Relaxed crystal structures

Rb2Te3O7 (P-1), relaxed in r2SCAN:
{"group": "P-1", "cell": {"a": 6.715, "b": 7.306, "c": 10.71, "alpha": 90.77, "beta": 110.72, "gamma": 106.77}, "sites": [["Rb", "2i", 0.1101, 0.3275, 0.167], ["Rb", "2i", 0.2885, 0.4818, 0.5838], ["Te", "2i", 0.1773, 0.8422, 0.2555], ["Te", "2i", 0.2466, -0.0038, 0.6636], ["Te", "2i", 0.5076, 0.7234, 1.0091], ["O", "2i", 0.0788, 0.9443, 0.3799], ["O", "2i", 0.1009, 0.7401, 0.6438], ["O", "2i", 0.2988, 0.6718, 0.355], ["O", "2i", 0.2672, 0.6867, 0.0602], ["O", "2i", 0.2946, 0.0374, 0.8537], ["O", "2i", 0.3459, 0.4357, 0.878], ["O", "2i", 0.4443, 0.059, 0.2904]]}

Li2SnTeO6 (P-31c), relaxed in r2SCAN:
{"group": "P-31c", "cell": {"a": 5.245, "c": 10.093}, "sites": [["Li", "4f", "1/3", "2/3", 0.5826], ["Sn", "2c", "1/3", "2/3", 0.25], ["Te", "2a", 0, 0, 0.25], ["O", "12i", 0.0195, 0.3162, 0.1423]]}
